Relaxed structures from a DFT study of TaF5 adsorbed on α-cristobalite SiO2(101) with 2.4 OSiMe3 and 2.4 OH per nm²

They can include metastable forms and reference structures, such as a clean host or a free molecule. Learned potentials proposed many of the starting structures, and made any amorphous part.

A slab (C12F5H48O64Si36Ta), relaxed in r2SCAN+rVV10 with the first 40 atoms held:
166
Lattice="12.8567 0 0 -2.0524 12.6918 0 0 0 33" pbc="T T F"
H 7.08 2.814 5
H 3.353 5.987 5
H -0.375 9.16 5
H 8.755 12.333 5
H 1.73 0.184 5.474
H 10.859 3.357 5.474
H 7.132 6.53 5.474
H 3.405 9.703 5.474
O 5.86 1.102 6.332
O 2.133 4.275 6.332
O 11.262 7.448 6.332
O 7.535 10.621 6.332
Si 6.589 2.542 6.355
Si 2.862 5.715 6.355
Si -0.866 8.888 6.355
Si 8.264 12.061 6.355
Si 2.254 0.294 6.843
O 9.267 0.518 6.773
Si 11.383 3.467 6.843
O 5.539 3.691 6.773
Si 7.656 6.64 6.843
O 1.812 6.864 6.773
Si 3.929 9.813 6.843
O 10.941 10.037 6.773
O 0 2.816 6.898
O 9.129 5.989 6.898
O 5.402 9.162 6.898
O 1.675 12.335 6.898
Si 5.232 0.017 7.345
O 2.383 1.84 7.29
Si 1.505 3.19 7.345
O 11.512 5.013 7.29
Si 10.634 6.363 7.345
O 7.785 8.186 7.29
Si 6.907 9.536 7.345
O 4.058 11.358 7.29
O 7.806 2.577 7.414
O 4.078 5.75 7.414
O 0.351 8.923 7.414
O 9.48 12.096 7.414
Si 9.105 1.725 7.832
Si 5.375 4.892 7.844
Si 1.648 8.062 7.843
O 10.412 2.672 7.864
O 6.681 5.845 7.865
O 2.951 9.021 7.869
Si 10.776 11.234 7.856
O -0.77 12.182 7.866
O 5.267 0.638 8.84
O 1.617 3.804 8.833
O 10.681 6.993 8.843
O 6.867 10.164 8.838
O 8.888 1.143 9.312
O 5.168 4.287 9.323
O 1.435 7.457 9.323
O 10.574 10.648 9.352
O 0.575 1.839 10.209
O 9.591 5.079 10.205
Si 4.878 0.196 10.337
Si 1.184 3.332 10.312
Si 10.267 6.543 10.344
O 5.882 8.242 10.326
O 2.166 11.402 10.271
Si 6.508 9.731 10.356
O 11.133 0.635 10.613
Si 9.63 1.194 10.741
O 7.375 3.744 10.686
O 3.643 6.918 10.694
O 0.04 4.34 10.829
Si 5.872 4.319 10.775
Si 2.13 7.458 10.78
O -0.118 10.117 10.753
Si -1.638 10.683 10.837
O 3.755 1.171 10.961
O 9.191 7.562 10.984
O 5.428 10.727 11.037
Si 12.594 0.916 11.247
Si 8.854 4.08 11.243
O 7.858 9.817 11.222
Si 1.389 10.367 11.219
O 6.159 0.245 11.304
O 9.692 2.701 11.339
O 2.427 3.389 11.341
O 11.549 6.512 11.328
Si 5.111 7.214 11.316
O 2.183 8.986 11.346
O 5.946 5.826 11.358
O -1.556 12.191 11.416
O 8.787 0.248 11.719
O 5.023 3.376 11.764
Si -0.062 5.609 11.829
O 1.279 6.513 11.762
O 10.382 9.749 11.847
Si 3.67 2.505 11.887
Si 9 8.896 11.891
Si 5.366 12.103 11.894
O 12.517 1.604 12.711
O 8.842 4.722 12.735
H 12.204 2.514 12.778
O 5.06 7.742 12.835
O 1.386 11.052 12.76
H 1.302 12.019 12.81
H 8.299 5.502 12.888
H 4.502 8.48 13.116
O -0.235 5 13.303
O 3.478 2.029 13.407
O 8.552 8.5 13.367
H 8.102 2.274 13.515
O 5.189 11.883 13.472
H 2.755 5.069 13.785
H 10.28 6.85 13.862
F 0.926 8.675 13.857
H 10.217 0.517 14.022
H 6.426 2.035 14.019
H 4.478 4.792 14.064
H -1.12 7.806 14.122
F 3.349 9.61 14.106
C 7.468 1.911 14.325
C 3.48 4.655 14.49
C 11.11 7.019 14.543
H 6.106 9.924 14.452
H 7.958 11.566 14.619
Si 7.863 0.132 14.717
H 0.729 2.824 14.672
H 10.149 3.912 14.735
Si 3.193 2.846 14.845
Si -0.796 5.463 14.805
H 7.055 6.187 14.76
Ta 1.651 10.15 14.77
C 7.664 12.605 14.781
Si 8.049 8.417 14.948
F 2.253 11.91 15.023
F -0.103 10.722 15.123
H 7.65 2.562 15.185
H 5.591 8.412 15.184
C 6.369 9.174 15.198
H 1.351 1.302 15.288
C 1.466 2.388 15.344
H 8.731 5.991 15.309
C 10.978 4.083 15.428
H 3.434 5.253 15.402
C 7.843 6.614 15.391
H 11.526 3.146 15.546
H 1.29 6.561 15.519
H 10.713 7.382 15.489
H 10.187 9.612 15.474
H 10.11 0.218 15.755
H 5.393 2.484 15.974
C 0.612 5.829 15.963
C 9.276 9.353 16.013
C 4.344 2.282 16.186
H 1.192 4.953 16.244
H 6.349 9.658 16.178
H 4.77 11.211 16.284
C 5.013 12.274 16.307
H 4.226 1.216 16.381
H 1.235 2.696 16.366
H 10.552 4.338 16.402
H 7.478 6.545 16.42
F 1.943 9.438 16.447
H 8.829 10.282 16.373
H 6.146 0.131 16.502
H 0.206 6.27 16.878
H 9.565 8.775 16.895
H 4.082 2.818 17.103
H 5.691 12.444 17.148

A slab (C12F5H48O64Si36Ta), relaxed in r2SCAN+rVV10 with the first 40 atoms held:
166
Lattice="12.8567 0 0 -2.0524 12.6918 0 0 0 33" pbc="T T F"
H 7.08 2.814 5
H 3.353 5.987 5
H -0.375 9.16 5
H 8.755 12.333 5
H 1.73 0.184 5.474
H 10.859 3.357 5.474
H 7.132 6.53 5.474
H 3.405 9.703 5.474
O 5.86 1.102 6.332
O 2.133 4.275 6.332
O 11.262 7.448 6.332
O 7.535 10.621 6.332
Si 6.589 2.542 6.355
Si 2.862 5.715 6.355
Si -0.866 8.888 6.355
Si 8.264 12.061 6.355
Si 2.254 0.294 6.843
O 9.267 0.518 6.773
Si 11.383 3.467 6.843
O 5.539 3.691 6.773
Si 7.656 6.64 6.843
O 1.812 6.864 6.773
Si 3.929 9.813 6.843
O 10.941 10.037 6.773
O 0 2.816 6.898
O 9.129 5.989 6.898
O 5.402 9.162 6.898
O 1.675 12.335 6.898
Si 5.232 0.017 7.345
O 2.383 1.84 7.29
Si 1.505 3.19 7.345
O 11.512 5.013 7.29
Si 10.634 6.363 7.345
O 7.785 8.186 7.29
Si 6.907 9.536 7.345
O 4.058 11.358 7.29
O 7.806 2.577 7.414
O 4.078 5.75 7.414
O 0.351 8.923 7.414
O 9.48 12.096 7.414
Si 9.106 1.726 7.832
Si 5.375 4.892 7.844
Si 1.647 8.062 7.841
O 10.413 2.672 7.863
O 6.681 5.845 7.864
O 2.95 9.02 7.869
Si 10.775 11.234 7.856
O -0.77 12.182 7.866
O 5.265 0.632 8.843
O 1.617 3.805 8.833
O 10.685 6.992 8.843
O 6.863 10.168 8.836
O 8.895 1.144 9.313
O 5.171 4.291 9.325
O 1.429 7.454 9.319
O 10.571 10.647 9.351
O 0.609 1.82 10.207
O 9.625 5.059 10.202
Si 4.896 0.183 10.344
Si 1.203 3.319 10.314
Si 10.288 6.529 10.345
O 5.906 8.226 10.316
O 2.183 11.389 10.28
Si 6.523 9.718 10.354
O 11.154 0.646 10.603
Si 9.644 1.186 10.739
O 7.39 3.76 10.672
O 3.654 6.918 10.659
O -0.11 10.111 10.73
Si 5.881 4.32 10.775
Si 2.139 7.446 10.769
Si -1.632 10.672 10.832
O 0.052 4.31 10.85
O 3.777 1.151 10.987
O 9.207 7.535 10.997
O 5.443 10.694 11.064
Si 12.614 0.909 11.245
Si 8.868 4.076 11.241
O 7.886 9.803 11.197
Si 1.393 10.353 11.214
O 6.19 0.226 11.294
O 2.455 3.38 11.331
O 11.576 6.503 11.32
Si 5.113 7.212 11.303
O 2.186 8.971 11.344
O 9.686 2.687 11.354
O 5.941 5.822 11.372
O -1.552 12.176 11.422
O 8.818 0.212 11.704
O 5.047 3.362 11.76
Si -0.043 5.595 11.833
O 1.306 6.486 11.751
O 10.4 9.727 11.843
Si 3.692 2.498 11.894
Si 9.014 8.881 11.887
Si 5.39 12.084 11.898
O 12.542 1.604 12.707
O 8.851 4.731 12.727
H 12.243 2.519 12.768
O 5.031 7.758 12.815
O 1.364 11.023 12.761
H 1.252 11.986 12.816
H 8.32 5.522 12.866
H 4.492 8.518 13.068
H 7.858 2.262 13.278
O -0.221 5.005 13.314
O 3.496 2.043 13.419
O 8.543 8.496 13.359
O 5.223 11.893 13.482
H 2.657 5.065 13.81
F 0.959 8.598 13.829
H 10.287 6.865 13.878
H 10.197 0.775 14.025
H 6.261 2.013 13.985
H 4.399 4.833 14.009
F 3.322 9.663 14.149
C 7.332 1.958 14.185
H -1.1 7.798 14.151
C 3.425 4.674 14.482
C 11.118 7.017 14.564
H 6.13 10.011 14.574
H 8.004 11.796 14.557
Si 7.851 0.238 14.676
H 0.751 2.707 14.733
H 10.149 3.888 14.694
C 9.713 0.123 14.753
Si -0.803 5.448 14.813
H 7.089 6.193 14.801
Ta 1.582 10.102 14.769
Si 3.216 2.859 14.859
Si 8.056 8.437 14.947
H 7.579 2.693 14.955
F -0.213 10.585 15.041
H 5.591 8.409 15.066
F 2.073 11.891 15.08
C 6.366 9.16 15.213
H 1.466 1.233 15.368
C 1.523 2.326 15.4
C 10.967 4.055 15.399
H 3.409 5.276 15.392
H 8.766 6.022 15.351
C 7.873 6.639 15.424
H 10.206 9.624 15.439
H 11.523 3.121 15.509
H 10.721 7.379 15.512
H 1.266 6.537 15.597
H 10.077 0.407 15.744
H 5.439 2.732 15.994
C 0.587 5.784 16.001
C 9.277 9.42 15.972
C 4.43 2.362 16.174
H 4.474 1.28 16.292
H 1.169 4.9 16.255
H 6.308 9.496 16.252
H 8.839 10.38 16.253
H 3.985 12.342 16.26
C 5.069 12.428 16.307
H 1.293 2.641 16.42
H 10.529 4.291 16.373
H 7.509 6.584 16.454
F 1.842 9.389 16.451
H 5.472 11.477 16.655
H 0.164 6.184 16.927
H 9.533 8.901 16.9
H 7.364 0.496 17.055
H 4.086 2.786 17.123

A slab (C12F5H48O64Si36Ta), relaxed in r2SCAN+rVV10 with the first 40 atoms held:
166
Lattice="12.8567 0 0 -2.0524 12.6918 0 0 0 33" pbc="T T F"
H 7.08 2.814 5
H 3.353 5.987 5
H -0.375 9.16 5
H 8.755 12.333 5
H 1.73 0.184 5.474
H 10.859 3.357 5.474
H 7.132 6.53 5.474
H 3.405 9.703 5.474
O 5.86 1.102 6.332
O 2.133 4.275 6.332
O 11.262 7.448 6.332
O 7.535 10.621 6.332
Si 6.589 2.542 6.355
Si 2.862 5.715 6.355
Si -0.866 8.888 6.355
Si 8.264 12.061 6.355
Si 2.254 0.294 6.843
O 9.267 0.518 6.773
Si 11.383 3.467 6.843
O 5.539 3.691 6.773
Si 7.656 6.64 6.843
O 1.812 6.864 6.773
Si 3.929 9.813 6.843
O 10.941 10.037 6.773
O 0 2.816 6.898
O 9.129 5.989 6.898
O 5.402 9.162 6.898
O 1.675 12.335 6.898
Si 5.232 0.017 7.345
O 2.383 1.84 7.29
Si 1.505 3.19 7.345
O 11.512 5.013 7.29
Si 10.634 6.363 7.345
O 7.785 8.186 7.29
Si 6.907 9.536 7.345
O 4.058 11.358 7.29
O 7.806 2.577 7.414
O 4.078 5.75 7.414
O 0.351 8.923 7.414
O 9.48 12.096 7.414
Si 9.105 1.725 7.833
Si 5.375 4.892 7.844
Si 1.648 8.063 7.843
O 10.412 2.672 7.864
O 6.681 5.845 7.865
O 2.95 9.021 7.869
Si 10.776 11.234 7.856
O -0.77 12.182 7.866
O 5.268 0.638 8.84
O 1.617 3.804 8.833
O 10.68 6.993 8.843
O 6.868 10.164 8.838
O 8.888 1.142 9.312
O 5.168 4.287 9.323
O 1.435 7.457 9.323
O 10.573 10.648 9.352
O 0.571 1.84 10.209
O 9.587 5.081 10.205
Si 4.877 0.197 10.336
Si 1.182 3.333 10.312
Si 10.265 6.544 10.344
O 5.88 8.243 10.326
O 2.164 11.404 10.27
Si 6.506 9.732 10.356
O 11.131 0.634 10.616
Si 9.628 1.195 10.742
O 7.373 3.744 10.689
O 3.642 6.919 10.696
O 0.038 4.342 10.826
Si 5.87 4.32 10.776
Si 2.129 7.459 10.781
O -0.119 10.118 10.755
Si -1.639 10.684 10.837
O 3.753 1.173 10.959
O 9.189 7.564 10.983
O 5.426 10.73 11.034
Si 12.592 0.917 11.248
Si 8.853 4.081 11.244
O 7.855 9.818 11.223
Si 1.388 10.369 11.22
O 6.155 0.246 11.306
O 9.692 2.702 11.339
O 2.423 3.389 11.343
O 11.546 6.512 11.327
Si 5.11 7.216 11.317
O 2.182 8.988 11.345
O 5.945 5.828 11.358
O -1.556 12.192 11.416
O 8.783 0.25 11.719
O 5.019 3.378 11.765
Si -0.064 5.61 11.828
O 1.277 6.515 11.762
O 10.38 9.751 11.847
Si 3.667 2.505 11.887
Si 8.999 8.898 11.892
Si 5.363 12.104 11.893
O 12.516 1.605 12.712
O 8.842 4.723 12.736
H 12.205 2.515 12.78
O 5.06 7.744 12.836
O 1.387 11.054 12.761
H 1.306 12.021 12.812
H 8.298 5.501 12.89
H 4.5 8.48 13.117
O -0.238 4.999 13.302
O 3.475 2.027 13.406
O 8.551 8.502 13.368
H 8.107 2.272 13.52
O 5.186 11.88 13.471
H 2.755 5.069 13.787
H 10.278 6.853 13.858
F 0.921 8.677 13.852
H 10.214 0.511 14.025
H 6.428 2.033 14.015
H 4.478 4.788 14.066
H -1.119 7.807 14.109
F 3.344 9.608 14.114
C 7.469 1.908 14.326
H 6.105 9.923 14.448
C 3.479 4.652 14.492
C 11.111 7.023 14.536
H 7.954 11.559 14.619
Si 7.86 0.128 14.717
H 0.725 2.829 14.674
H 10.145 3.917 14.736
Si 3.189 2.843 14.844
Si -0.799 5.466 14.803
H 7.058 6.188 14.762
Ta 1.643 10.15 14.77
C 7.66 12.598 14.783
Si 8.049 8.42 14.949
F 2.245 11.91 15.026
F -0.112 10.723 15.117
H 7.646 2.557 15.188
H 5.591 8.414 15.187
C 6.369 9.177 15.198
H 1.343 1.302 15.28
C 1.461 2.387 15.342
H 8.733 5.996 15.315
C 10.973 4.089 15.427
H 3.434 5.249 15.405
C 7.844 6.617 15.394
H 11.52 3.152 15.548
H 1.292 6.558 15.514
H 10.717 7.392 15.481
H 10.181 9.627 15.47
H 10.106 0.209 15.757
H 5.389 2.473 15.972
C 0.61 5.832 15.96
C 9.276 9.356 16.014
C 4.339 2.278 16.186
H 1.186 4.954 16.247
H 6.349 9.665 16.175
H 4.759 11.209 16.281
C 5.007 12.27 16.306
H 4.215 1.214 16.387
H 1.233 2.69 16.366
H 10.548 4.347 16.402
H 7.477 6.549 16.423
F 1.927 9.438 16.449
H 8.825 10.277 16.386
H 6.141 0.131 16.5
H 0.204 6.279 16.872
H 9.578 8.772 16.888
H 4.081 2.82 17.101
H 5.684 12.436 17.148

A slab (C12F5H48O64Si36Ta), relaxed in r2SCAN+rVV10 with the first 40 atoms held:
166
Lattice="12.8567 0 0 -2.0524 12.6918 0 0 0 33" pbc="T T F"
H 7.08 2.814 5
H 3.353 5.987 5
H -0.375 9.16 5
H 8.755 12.333 5
H 1.73 0.184 5.474
H 10.859 3.357 5.474
H 7.132 6.53 5.474
H 3.405 9.703 5.474
O 5.86 1.102 6.332
O 2.133 4.275 6.332
O 11.262 7.448 6.332
O 7.535 10.621 6.332
Si 6.589 2.542 6.355
Si 2.862 5.715 6.355
Si -0.866 8.888 6.355
Si 8.264 12.061 6.355
Si 2.254 0.294 6.843
O 9.267 0.518 6.773
Si 11.383 3.467 6.843
O 5.539 3.691 6.773
Si 7.656 6.64 6.843
O 1.812 6.864 6.773
Si 3.929 9.813 6.843
O 10.941 10.037 6.773
O 0 2.816 6.898
O 9.129 5.989 6.898
O 5.402 9.162 6.898
O 1.675 12.335 6.898
Si 5.232 0.017 7.345
O 2.383 1.84 7.29
Si 1.505 3.19 7.345
O 11.512 5.013 7.29
Si 10.634 6.363 7.345
O 7.785 8.186 7.29
Si 6.907 9.536 7.345
O 4.058 11.358 7.29
O 7.806 2.577 7.414
O 4.078 5.75 7.414
O 0.351 8.923 7.414
O 9.48 12.096 7.414
Si 9.106 1.725 7.829
Si 5.376 4.891 7.845
Si 1.648 8.063 7.842
O 10.412 2.673 7.863
O 6.68 5.846 7.865
O 2.95 9.021 7.869
Si 10.776 11.234 7.854
O -0.771 12.183 7.866
O 5.268 0.636 8.842
O 1.595 3.81 8.834
O 10.673 7.01 8.835
O 6.872 10.157 8.844
O 8.9 1.122 9.302
O 5.188 4.278 9.325
O 1.442 7.452 9.321
O 10.574 10.639 9.345
O 0.641 1.805 10.218
O 9.634 5.054 10.162
Si 4.924 0.168 10.344
Si 1.222 3.308 10.321
Si 10.295 6.522 10.333
O 5.919 8.219 10.328
O 2.224 11.369 10.265
Si 6.545 9.708 10.367
O 11.184 0.618 10.56
Si 9.679 1.17 10.71
O 7.417 3.745 10.678
O 3.669 6.915 10.665
O -0.087 10.105 10.697
Si 5.905 4.298 10.773
Si 2.153 7.443 10.77
Si -1.611 10.656 10.816
O 0.077 4.271 10.916
O 3.799 1.114 11.012
O 9.223 7.507 11.032
O 5.484 10.693 11.092
Si 12.631 0.884 11.233
Si 8.91 4.057 11.211
O 7.909 9.774 11.212
Si 1.411 10.348 11.199
O 6.228 0.222 11.278
O 9.747 2.678 11.294
O 2.507 3.379 11.293
O 11.607 6.484 11.269
Si 5.131 7.196 11.308
O 5.953 5.801 11.369
O 2.19 8.963 11.355
O -1.526 12.156 11.413
O 8.86 0.221 11.703
O 5.084 3.325 11.759
Si -0.029 5.594 11.843
O 1.322 6.483 11.754
O 10.432 9.706 11.828
Si 3.714 2.481 11.89
Si 9.045 8.865 11.907
Si 5.429 12.098 11.905
O 12.529 1.553 12.704
O 8.949 4.692 12.701
O 1.361 11.049 12.732
H 1.212 12.01 12.748
H 12.198 2.454 12.781
O 5.063 7.727 12.826
H 8.342 5.408 12.913
H 4.537 8.498 13.079
O 3.465 2.057 13.414
O -0.236 5.089 13.352
O 8.618 8.533 13.408
H -0.883 7.89 13.47
O 5.261 11.94 13.489
H 8.236 2.336 13.58
H 2.949 5.134 13.739
F 3.541 9.78 13.892
H 10.295 0.391 13.987
H 6.54 2.092 14.014
H 6.753 6.135 14.035
H 10.41 7.278 13.974
F 1.202 8.716 14.009
H 4.638 4.743 14.087
H 6.099 9.823 14.223
C 11.433 7.441 14.303
C 7.57 1.96 14.358
C 3.618 4.681 14.477
H 0.733 3.117 14.641
Si 7.938 0.172 14.739
Ta 1.916 10.288 14.743
Si 3.193 2.901 14.835
Si -0.662 5.828 14.792
F 2.454 12.085 14.809
C 7.734 12.622 14.835
H 10.189 4.405 14.931
H 8.249 5.718 14.931
C 7.392 6.394 14.883
Si 7.883 8.191 14.858
H 8.018 11.568 14.858
H 11.424 8.177 15.105
C 6.399 9.276 15.114
H 1.204 1.524 15.223
H 7.717 2.595 15.236
C 1.422 2.592 15.302
H 1.592 6.679 15.346
F 0.187 10.788 15.274
H 3.578 5.295 15.379
H 5.542 8.681 15.437
C 10.993 4.673 15.62
H 10.178 0.396 15.744
H 6.796 6.21 15.782
H 11.489 3.751 15.935
C 0.821 6.117 15.874
H 6.608 10.006 15.897
H 5.343 2.34 15.955
C 4.283 2.258 16.193
H 9.578 9.462 16.167
H 1.219 2.9 16.33
H 1.262 5.196 16.252
C 9.037 8.521 16.287
H 4.861 11.267 16.35
C 5.069 12.338 16.33
H 4.06 1.216 16.422
F 2.457 9.703 16.408
H 6.181 0.172 16.489
H 10.548 5.128 16.509
H 9.764 7.728 16.456
H 0.508 6.716 16.735
H 4.098 2.846 17.097
H 8.426 8.608 17.191
H 5.725 12.561 17.175

A slab (C12F5H48O64Si36Ta), relaxed in r2SCAN+rVV10 with the first 40 atoms held:
166
Lattice="12.8567 0 0 -2.0524 12.6918 0 0 0 33" pbc="T T F"
H 7.08 2.814 5
H 3.353 5.987 5
H -0.375 9.16 5
H 8.755 12.333 5
H 1.73 0.184 5.474
H 10.859 3.357 5.474
H 7.132 6.53 5.474
H 3.405 9.703 5.474
O 5.86 1.102 6.332
O 2.133 4.275 6.332
O 11.262 7.448 6.332
O 7.535 10.621 6.332
Si 6.589 2.542 6.355
Si 2.862 5.715 6.355
Si -0.866 8.888 6.355
Si 8.264 12.061 6.355
Si 2.254 0.294 6.843
O 9.267 0.518 6.773
Si 11.383 3.467 6.843
O 5.539 3.691 6.773
Si 7.656 6.64 6.843
O 1.812 6.864 6.773
Si 3.929 9.813 6.843
O 10.941 10.037 6.773
O 0 2.816 6.898
O 9.129 5.989 6.898
O 5.402 9.162 6.898
O 1.675 12.335 6.898
Si 5.232 0.017 7.345
O 2.383 1.84 7.29
Si 1.505 3.19 7.345
O 11.512 5.013 7.29
Si 10.634 6.363 7.345
O 7.785 8.186 7.29
Si 6.907 9.536 7.345
O 4.058 11.358 7.29
O 7.806 2.577 7.414
O 4.078 5.75 7.414
O 0.351 8.923 7.414
O 9.48 12.096 7.414
Si 9.104 1.723 7.832
Si 5.377 4.892 7.845
Si 1.648 8.068 7.84
O 10.411 2.672 7.866
O 6.681 5.846 7.866
O 2.957 9.015 7.865
Si 10.778 11.234 7.856
O -0.774 12.191 7.865
O 5.268 0.639 8.834
O 10.673 7.005 8.828
O 6.932 10.146 8.847
O 1.534 3.799 8.851
O 8.883 1.125 9.308
O 5.184 4.296 9.331
O 1.429 7.477 9.323
O 10.596 10.638 9.348
O 9.629 5.071 10.222
O 2.137 11.401 10.243
Si 4.841 0.187 10.322
O 0.513 1.885 10.309
Si 10.262 6.556 10.322
O 5.881 8.223 10.28
Si 6.513 9.707 10.344
Si 1.145 3.371 10.362
O 11.113 0.583 10.626
Si 9.618 1.167 10.739
O 7.392 3.772 10.714
O 3.638 6.92 10.657
Si 5.877 4.322 10.79
Si 2.145 7.517 10.767
O -0.099 10.1 10.798
Si -1.611 10.666 10.832
O 3.734 1.206 10.903
O 9.151 7.561 10.923
O 5.408 10.727 10.94
O 0.043 4.38 10.984
O 6.133 0.252 11.286
Si 12.56 0.882 11.289
O 9.7 2.674 11.326
O 2.436 3.429 11.332
Si 8.887 4.068 11.254
O 11.555 6.603 11.283
Si 5.1 7.216 11.28
O 7.787 9.766 11.328
Si 1.406 10.414 11.306
O 5.923 5.829 11.387
O 2.233 9.023 11.355
O -1.549 12.178 11.411
O 8.753 0.243 11.73
O 5.027 3.367 11.766
O 1.293 6.596 11.772
O 10.357 9.744 11.815
Si 5.333 12.08 11.822
Si 3.66 2.508 11.858
Si -0.07 5.734 11.867
Si 9.004 8.86 11.885
O 12.432 1.481 12.79
O 8.912 4.669 12.76
O 5.022 7.806 12.788
O 1.47 11.027 12.803
H 12.074 2.368 12.898
H 8.433 5.486 12.931
H 4.5 8.598 12.955
H 0.968 11.816 13.025
O 3.44 2.022 13.376
O -0.305 5.382 13.416
O 8.705 8.373 13.379
O 5.148 11.742 13.385
H 7.725 2.175 13.558
H 0.084 8.466 13.601
H 11.21 8.19 13.816
H 6.017 1.857 13.869
H 3.652 5.09 13.893
C 7.019 1.775 14.291
H 6.768 6.117 14.287
C -0.673 8.09 14.295
H 6.352 9.924 14.319
H 9.885 0.337 14.431
H 0.855 3.503 14.412
H 5.126 4.266 14.403
Si 7.473 0.022 14.702
C 4.083 4.454 14.671
Si 3.211 2.813 14.83
Si -0.266 6.341 14.785
H 2.161 6.837 14.885
Si 8.022 8.154 14.875
H 0.98 1.855 15.027
H 8.317 5.645 15.03
C 1.378 2.868 15.127
C 7.506 6.373 15.053
H 5.603 8.557 15.138
C 6.49 9.191 15.114
F 2.825 9.437 15.112
H 7.078 2.422 15.17
H -0.666 8.751 15.165
C 7.195 12.673 15.246
H 10.378 5.525 15.533
C 1.433 6.349 15.536
H 7.546 11.685 15.541
H 3.279 12.052 15.494
H 4.075 5.022 15.603
F 1.057 11.298 15.705
H 1.79 5.348 15.758
C 11.383 5.551 15.956
H 6.998 6.261 16.016
H 9.614 9.673 15.997
C 4.261 11.95 15.975
H 9.393 0.659 16.091
H 5.049 1.763 16.149
H 1.147 3.22 16.135
H 11.687 4.518 16.146
H 6.551 9.72 16.068
H 4.598 10.914 16.067
C 3.966 1.846 16.224
H 10.158 8.004 16.151
C 9.279 8.645 16.155
H 3.538 0.847 16.3
H 1.4 6.898 16.48
Ta 2.2 10.186 16.708
H 11.339 6.069 16.917
H 4.267 12.451 16.94
H 3.743 2.365 17.162
H 8.829 8.591 17.15
F 0.857 9.081 17.299
F 3.59 9.29 17.604
F 2.242 11.5 18.035
